Relaxed surfaces of BAuPd4 (C2/m)

Miller indices refer to the conventional cell with roughly a = 9.5 Å, b = 3.0 Å, c = 7.0 Å, beta = 119.6°. A slab's termination, or an adsorbate's site, needn't be the most stable one. Unless it was free, the lattice is the bulk crystal's, which may come from another functional.

A (001) slab (3 Au, 3 B and 12 Pd atoms), relaxed in r2SCAN with the first 8 atoms held:
18
Lattice="3.0635 0 0 -1.5318 4.6989 0 0 0 31.0165" pbc="T T F"
Pd 1.532 3.846 11.967
Au 0 1.791 13.095
Pd 0 4.435 14.222
Pd 1.532 2.285 15.449
B 0 3.583 16.072
Pd 0 0.181 16.695
Pd 0 2.73 17.922
Au 1.532 0.675 19.049
Au 1.532 2.836 7.259
Pd 0 0.76 8.227
Pd 0 3.374 9.522
B 1.532 4.696 10.096
Pd 1.532 1.275 10.756
Pd 1.532 3.32 20.177
Pd 0 1.18 21.396
B 1.532 2.498 22.054
Pd 0 3.785 22.642
Pd 1.532 1.567 23.804

A (100) slab (4 Au, 4 B and 16 Pd atoms), relaxed in r2SCAN:
24
Lattice="3.0635 0 0 0 6.9493 0 0 0 29.7279" pbc="T T F"
Pd 0 0.979 7.239
Pd 1.532 3.345 8.071
B 0 2.139 8.843
Au 0 5.611 8.758
Pd 1.532 0.92 9.654
Pd 0 3.287 10.518
Pd 1.532 5.513 11.15
Pd 0 0.908 12.078
B 1.532 6.639 12.844
Au 1.532 3.174 12.853
Pd 0 5.439 13.638
Pd 1.532 0.827 14.54
Pd 0 3.064 15.188
Pd 1.532 5.401 16.09
Au 0 0.717 16.875
B 0 4.201 16.884
Pd 1.532 2.983 17.65
Pd 0 5.327 18.578
Pd 1.532 0.605 19.21
Pd 0 2.971 20.074
B 1.532 1.752 20.885
Au 1.532 5.229 20.97
Pd 0 0.546 21.657
Pd 1.532 2.912 22.489

A (111) slab (10 Au, 10 B and 40 Pd atoms), relaxed in r2SCAN:
60
Lattice="4.9423 0 0 -0.0289 14.3726 0 0 0 26.3474" pbc="T T F"
Pd 0.778 2.007 8.234
Pd 3.182 3.323 8.327
Pd 3.165 8.842 8.324
Pd 0.636 10.214 8.295
Au 3.149 11.627 8.338
Pd 2.913 0.179 8.384
Au 0.711 4.722 8.356
Pd 0.652 7.406 8.375
Pd 0.689 12.893 8.434
Pd 3.165 6.072 8.494
B 4.904 0.269 8.661
B 3.926 1.791 9.397
B 1.526 8.836 9.511
Pd 4.752 3.222 10.742
Pd 2.228 4.69 10.73
Pd 2.232 10.409 10.742
Pd 4.766 0.336 10.755
Pd 2.288 1.765 10.75
Au 4.731 6.095 10.793
Pd 2.29 7.489 10.829
Pd 4.715 8.93 10.756
Pd 4.634 11.852 10.76
Au 2.212 13.252 10.813
B 3.057 3.293 11.963
B 0.544 10.452 11.961
Pd 1.295 6.278 13.141
Pd 3.75 13.464 13.132
Au 1.34 0.483 13.174
Pd 3.844 1.875 13.216
Pd 1.333 3.346 13.166
Pd 3.819 4.828 13.162
Au 3.797 7.67 13.174
Pd 1.357 9.061 13.206
Pd 3.775 10.511 13.185
Pd 1.318 11.993 13.181
B 2.108 4.887 14.387
B 4.537 12.046 14.385
Au 0.44 2.087 15.535
Pd 0.361 7.851 15.519
Pd 2.857 0.63 15.592
Pd 2.96 3.487 15.588
Pd 0.42 4.93 15.605
Pd 2.878 6.409 15.592
Au 2.863 9.244 15.554
Pd 0.423 10.649 15.617
Pd 2.841 12.117 15.606
Pd 0.363 13.574 15.597
B 1.125 6.503 16.836
B 3.667 13.548 16.95
B 2.719 0.698 17.687
Pd 1.962 2.446 17.914
Pd 4.429 9.267 17.854
Pd 4.71 0.787 17.963
Au 4.445 3.712 18.01
Pd 4.428 6.497 18.024
Pd 1.999 7.933 17.972
Au 1.941 10.617 17.991
Pd 4.412 12.016 18.02
Pd 2.016 5.125 18.052
Pd 1.874 13.332 18.114

A (110) slab (5 Au, 5 B and 20 Pd atoms), relaxed in r2SCAN:
30
Lattice="4.9423 0 0 -1.5361 6.0573 0 0 0 28.0343" pbc="T T F"
Pd 0.74 1.019 7.347
Pd 3.175 2.32 7.813
B 3.993 0.547 8.27
Au 0.725 3.61 8.27
Pd 3.222 4.841 8.868
Pd 2.304 0.083 9.42
Pd -0.184 1.483 10.044
Pd 2.218 2.838 10.556
B 3.038 1.068 11.144
Au -0.214 4.106 11.147
Pd 2.306 5.356 11.766
Pd 1.336 0.64 12.308
Pd 3.8 2.022 12.862
Pd 1.279 3.37 13.411
B 2.094 1.602 14.017
Au -1.145 4.63 14.017
Pd 1.372 5.891 14.624
Pd 0.388 1.182 15.172
Pd 2.852 2.563 15.726
Pd 0.346 3.905 16.268
B 1.15 2.136 16.89
Au 2.865 5.155 16.887
Pd 1.969 0.365 17.478
Pd 4.371 1.72 17.991
Pd 1.884 3.12 18.615
Pd -0.571 4.42 19.166
B 0.195 2.657 19.764
Au 1.927 5.65 19.764
Pd 1.013 0.883 20.221
Pd 3.448 2.184 20.688

A (11-1) slab (10 Au, 10 B and 40 Pd atoms), relaxed in r2SCAN:
60
Lattice="7.5946 0 0 1.9257 8.0973 0 0 0 28.2188" pbc="T T F"
Au 6.266 7.916 7.321
Pd 6.385 3.145 7.846
Pd 3.615 7.25 7.88
Pd 3.665 2.297 8.316
Pd 8.437 6.436 8.274
B 7.594 0.005 8.516
B 4.715 3.997 8.486
Pd 5.742 5.71 8.84
Pd 0.996 1.723 8.859
Pd 3.005 4.88 9.303
Pd 5.888 0.881 9.361
Au 7.94 4.212 9.878
Au 3.166 0.142 9.998
Pd 5.221 3.462 10.509
Pd 2.391 7.477 10.516
Pd 2.45 2.635 11.035
Pd 7.219 6.662 11.055
B 6.356 0.287 11.322
B 3.503 4.36 11.277
Pd 7.395 2.02 11.607
Pd 4.552 6.057 11.647
Pd 1.781 5.21 12.137
Pd 4.639 1.181 12.16
Au 1.94 0.451 12.722
Au 6.689 4.488 12.718
Pd 3.994 3.749 13.264
Pd 8.77 7.801 13.282
Pd 1.237 2.914 13.824
Pd 6.006 6.969 13.834
B 5.127 0.589 14.122
B 2.285 4.636 14.097
Pd 6.175 2.311 14.395
Pd 3.331 6.352 14.384
Pd 8.162 5.521 14.937
Pd 3.417 1.475 14.955
Au 0.722 0.736 15.501
Au 5.471 4.774 15.497
Pd 5.63 0.015 16.082
Pd 2.772 4.044 16.058
Pd 7.611 3.204 16.612
Pd 4.786 7.265 16.572
B 3.909 0.864 16.942
B 8.651 4.937 16.897
Pd 4.962 2.589 17.184
Pd 2.119 6.66 17.164
Pd 2.191 1.763 17.71
Pd 6.946 5.845 17.703
Au 4.245 5.082 18.221
Au 7.067 1.012 18.34
Pd 4.407 0.344 18.916
Pd 1.524 4.343 18.857
Pd 6.416 3.502 19.36
Pd 3.595 7.611 19.379
B 2.697 1.228 19.733
B 7.413 5.219 19.703
Pd 3.746 2.927 19.903
Pd 8.495 6.885 19.945
Pd 5.722 6.072 20.339
Pd 1.027 2.079 20.373
Au 3.072 5.405 20.897
